Relaxed structures: Hg0.5625Zn0.4375Te/MgSe0.25Te0.75 on GaSb(001)

Each layer is strained to the substrate's lattice, and an alloy is one quasirandom cell.

A superlattice of the two layers (Hg13Mg24Se6Te42Zn11), relaxed in r2SCAN:
96
Lattice="8.6394 0 0 0 8.6394 0 0 0 39.6069" pbc="T T T"
Hg 8.602 0.009 0.848
Hg -0.001 4.301 0.765
Zn 4.322 4.339 0.843
Hg 4.349 8.622 0.898
Te 2.241 4.4 2.433
Te 6.405 4.311 2.476
Te 2.138 8.553 2.613
Te 6.498 0.016 2.698
Zn 6.478 2.232 4.118
Zn 2.154 6.418 4.116
Zn 6.487 6.416 4.089
Hg 2.17 2.215 4.193
Te 8.632 6.349 5.636
Te 4.329 6.356 5.618
Te 4.458 2.254 5.79
Te 8.511 2.262 5.784
Zn 4.358 4.359 7.35
Hg 4.363 8.562 7.334
Zn 8.605 4.354 7.368
Hg 8.586 8.574 7.357
Te 2.171 4.337 8.809
Te 6.473 4.453 8.937
Te 2.172 0.004 9.063
Te 6.457 8.537 9.199
Hg 2.198 2.262 10.719
Hg 6.458 2.262 10.696
Hg 2.202 6.406 10.746
Zn 6.465 6.412 10.714
Te 8.529 6.42 12.311
Te 4.455 6.324 12.416
Te 0.001 2.19 12.451
Te 4.334 2.297 12.554
Hg 4.369 8.591 14.063
Hg 8.577 8.578 14.104
Zn 4.374 4.355 14.185
Hg 8.566 4.354 14.225
Te 2.266 4.464 15.753
Te 2.166 8.511 15.794
Te 6.36 4.328 15.942
Te 6.463 8.632 15.951
Hg 2.187 2.181 17.357
Zn 2.193 6.477 17.442
Zn 6.466 2.151 17.455
Zn 6.45 6.492 17.482
Te 0.023 6.494 18.944
Te 8.567 2.144 19.033
Te 4.297 6.519 19.034
Te 4.403 2.129 19.089
Mg 4.328 4.329 20.712
Mg 8.628 4.346 20.661
Mg 0.107 8.61 20.741
Mg 4.209 0 20.833
Se 2.124 0.018 22.369
Te 2.136 4.302 22.375
Te 6.5 4.306 22.398
Te 6.51 8.638 22.375
Mg 2.146 6.595 23.923
Mg 2.041 2.048 23.994
Mg 6.6 2.143 24.109
Mg 6.485 6.48 24.068
Se 0.032 2.142 25.635
Te 4.29 2.145 25.616
Te 0.038 6.488 25.711
Te 4.275 6.486 25.692
Mg 0.015 4.172 27.242
Mg 0.003 0.139 27.258
Mg 4.317 0.029 27.366
Mg 4.31 4.283 27.356
Te 2.128 0.075 29.012
Te 6.511 0.072 29.011
Te 2.128 4.246 29.02
Te 6.513 4.241 29.017
Mg 2.142 6.485 30.597
Mg 6.498 6.488 30.612
Mg 2.151 2.155 30.828
Mg 6.485 2.138 30.85
Se 0.016 2.123 32.297
Se 4.301 2.132 32.268
Te 0.012 6.52 32.324
Te 4.309 6.514 32.297
Mg 0.013 4.199 33.805
Mg 4.31 4.189 33.8
Mg 0.104 0.128 33.946
Mg 4.203 0.144 33.912
Se 2.169 0.084 35.51
Te 6.458 0.081 35.508
Te 6.482 4.231 35.485
Te 2.162 4.255 35.515
Mg 2.214 6.603 36.978
Mg 6.435 6.467 37.064
Mg 2.068 2.056 37.205
Mg 6.59 2.164 37.32
Te 0.022 6.517 38.644
Se 0.039 2.121 38.761
Te 4.308 6.395 38.803
Te 4.3 2.247 38.868
